Relaxed structures: MnF2

Films of MnF2 with (001) faces were cut to different thicknesses. Each has the bulk's composition, and bare surfaces. The in-plane lattice was held at the bulk's, and all atoms relaxed.

The (001) surface of MnF2 (Pnma), 3.4 Å film, spin-polarized, not the ground state, relaxed in HSE06:
6
Lattice="5.47 0 0 0 3.5496 0 0 0 14.9999" pbc="T T F"
F 2.266 0.887 6.563
F 5.001 2.662 6.563
Mn 4.103 0.887 7.5
Mn 1.368 2.662 7.5
F 0.469 0.887 8.437
F 3.204 2.662 8.437

The (001) surface of MnF2 (Pnma), 3.4 Å film, spin-polarized, not the ground state, relaxed in PBEsol:
6
Lattice="5.4533 0 0 0 3.4945 0 0 0 14.9999" pbc="T T F"
F 2.265 0.874 6.557
F 4.992 2.621 6.557
Mn 4.09 0.874 7.5
Mn 1.363 2.621 7.5
F 0.462 0.874 8.443
F 3.188 2.621 8.443

The (001) surface of MnF2 (Pnma), 3.4 Å film, spin-polarized, not the ground state, relaxed in r2SCAN:
6
Lattice="5.5492 0 0 0 3.4657 0 0 0 14.9999" pbc="T T F"
F 2.302 0.866 6.563
F 5.077 2.599 6.563
Mn 4.162 0.866 7.5
Mn 1.387 2.599 7.5
F 0.472 0.866 8.437
F 3.247 2.599 8.437

The (001) surface of MnF2 (Pnma), 3.4 Å film, spin-polarized, not the ground state, relaxed in r2SCAN+rVV10:
6
Lattice="5.556 0 0 0 3.4322 0 0 0 14.9999" pbc="T T F"
F 2.304 0.858 6.559
F 5.082 2.574 6.559
Mn 4.167 0.858 7.5
Mn 1.389 2.574 7.5
F 0.474 0.858 8.441
F 3.252 2.574 8.441

The (001) surface of MnF2 (Pnma), 6.9 Å film, spin-polarized, not the ground state, relaxed in HSE06:
12
Lattice="5.47 0 0 0 3.5496 0 0 0 18.4289" pbc="T T F"
F 2.265 0.887 6.096
F 5 2.662 6.096
Mn 4.1 0.887 7.033
Mn 1.365 2.662 7.033
F 0.472 0.887 7.965
F 3.207 2.662 7.965
F 3.207 0.887 10.464
F 0.472 2.662 10.464
Mn 1.365 0.887 11.396
Mn 4.1 2.662 11.396
F 5 0.887 12.333
F 2.265 2.662 12.333

The (001) surface of MnF2 (Pnma), 6.9 Å film, spin-polarized, not the ground state, relaxed in PBEsol:
12
Lattice="5.4533 0 0 0 3.4945 0 0 0 18.4289" pbc="T T F"
F 2.264 0.874 6.151
F 4.99 2.621 6.151
Mn 4.087 0.874 7.096
Mn 1.36 2.621 7.096
F 0.466 0.874 8.032
F 3.193 2.621 8.032
F 3.193 0.874 10.397
F 0.466 2.621 10.397
Mn 1.36 0.874 11.333
Mn 4.087 2.621 11.333
F 4.99 0.874 12.278
F 2.264 2.621 12.278

The (001) surface of MnF2 (Pnma), 6.9 Å film, spin-polarized, not the ground state, relaxed in r2SCAN:
12
Lattice="5.5492 0 0 0 3.4657 0 0 0 18.4289" pbc="T T F"
F 2.3 0.866 6.24
F 5.075 2.599 6.24
Mn 4.158 0.866 7.179
Mn 1.383 2.599 7.179
F 0.479 0.866 8.105
F 3.253 2.599 8.105
F 3.253 0.866 10.324
F 0.479 2.599 10.324
Mn 1.383 0.866 11.25
Mn 4.158 2.599 11.25
F 5.075 0.866 12.189
F 2.3 2.599 12.189

The (001) surface of MnF2 (Pnma), 6.9 Å film, spin-polarized, not the ground state, relaxed in r2SCAN+rVV10:
12
Lattice="5.556 0 0 0 3.4322 0 0 0 18.4289" pbc="T T F"
F 2.302 0.858 6.283
F 5.08 2.574 6.283
Mn 4.162 0.858 7.226
Mn 1.384 2.574 7.226
F 0.481 0.858 8.151
F 3.259 2.574 8.151
F 3.259 0.858 10.277
F 0.481 2.574 10.277
Mn 1.384 0.858 11.203
Mn 4.162 2.574 11.203
F 5.08 0.858 12.146
F 2.302 2.574 12.146

The (001) surface of MnF2 (Pnma), 13.7 Å film, spin-polarized, not the ground state, relaxed in HSE06:
24
Lattice="5.47 0 0 0 3.5496 0 0 0 25.287" pbc="T T F"
F 2.259 0.887 5.19
F 4.996 2.662 5.189
Mn 4.095 0.887 6.125
Mn 1.36 2.662 6.128
F 0.466 0.887 7.059
F 3.203 2.662 7.058
F 3.212 0.887 9.549
F 0.479 2.662 9.551
Mn 1.373 0.887 10.486
Mn 4.108 2.662 10.48
F 5.001 0.887 11.414
F 2.268 2.662 11.416
F 2.266 0.887 13.873
F 5.003 2.662 13.871
Mn 4.108 0.887 14.801
Mn 1.373 2.662 14.807
F 0.477 0.887 15.738
F 3.214 2.662 15.736
F 3.201 0.887 18.228
F 0.468 2.662 18.229
Mn 1.36 0.887 19.162
Mn 4.095 2.662 19.159
F 4.994 0.887 20.097
F 2.261 2.662 20.098

The (001) surface of MnF2 (Pnma), 13.7 Å film, spin-polarized, not the ground state, relaxed in PBEsol:
24
Lattice="5.4533 0 0 0 3.4945 0 0 0 25.287" pbc="T T F"
F 2.265 0.874 5.191
F 4.99 2.621 5.192
Mn 4.088 0.874 6.139
Mn 1.361 2.621 6.135
F 0.468 0.874 7.074
F 3.193 2.621 7.075
F 3.194 0.874 9.451
F 0.466 2.621 9.45
Mn 1.361 0.874 10.388
Mn 4.088 2.621 10.391
F 4.987 0.874 11.333
F 2.259 2.621 11.332
F 2.261 0.874 13.954
F 4.986 2.621 13.955
Mn 4.088 0.874 14.899
Mn 1.361 2.621 14.896
F 0.468 0.874 15.835
F 3.193 2.621 15.837
F 3.195 0.874 18.213
F 0.466 2.621 18.212
Mn 1.361 0.874 19.148
Mn 4.088 2.621 19.152
F 4.992 0.874 20.096
F 2.263 2.621 20.095

The (001) surface of MnF2 (Pnma), 13.7 Å film, spin-polarized, not the ground state, relaxed in r2SCAN:
24
Lattice="5.5492 0 0 0 3.4657 0 0 0 25.287" pbc="T T F"
F 2.297 0.866 5.594
F 5.073 2.599 5.592
Mn 4.155 0.866 6.531
Mn 1.381 2.599 6.534
F 0.475 0.866 7.459
F 3.252 2.599 7.458
F 3.256 0.866 9.677
F 0.485 2.599 9.679
Mn 1.39 0.866 10.61
Mn 4.164 2.599 10.602
F 5.069 0.866 11.533
F 2.298 2.599 11.535
F 2.294 0.866 13.754
F 5.073 2.599 13.752
Mn 4.164 0.866 14.677
Mn 1.389 2.599 14.685
F 0.482 0.866 15.61
F 3.259 2.599 15.608
F 3.25 0.866 17.828
F 0.477 2.599 17.829
Mn 1.381 0.866 18.756
Mn 4.155 2.599 18.753
F 5.072 0.866 19.693
F 2.298 2.599 19.695

The (001) surface of MnF2 (Pnma), 13.7 Å film, spin-polarized, not the ground state, relaxed in r2SCAN+rVV10:
24
Lattice="5.556 0 0 0 3.4322 0 0 0 25.287" pbc="T T F"
F 2.288 0.858 5.749
F 5.074 2.574 5.743
Mn 4.153 0.858 6.681
Mn 1.374 2.574 6.698
F 0.466 0.858 7.617
F 3.254 2.574 7.612
F 3.263 0.858 9.728
F 0.502 2.574 9.738
Mn 4.176 2.574 10.643
Mn 1.4 0.858 10.679
F 5.074 0.858 11.583
F 2.313 2.574 11.593
F 2.296 0.858 13.704
F 5.091 2.574 13.694
Mn 4.178 0.858 14.608
Mn 1.398 2.574 14.644
F 3.28 2.574 15.549
F 0.485 0.858 15.559
F 3.244 0.858 17.67
F 0.476 2.574 17.675
Mn 1.375 0.858 18.606
Mn 4.152 2.574 18.589
F 5.066 0.858 19.538
F 2.296 2.574 19.544
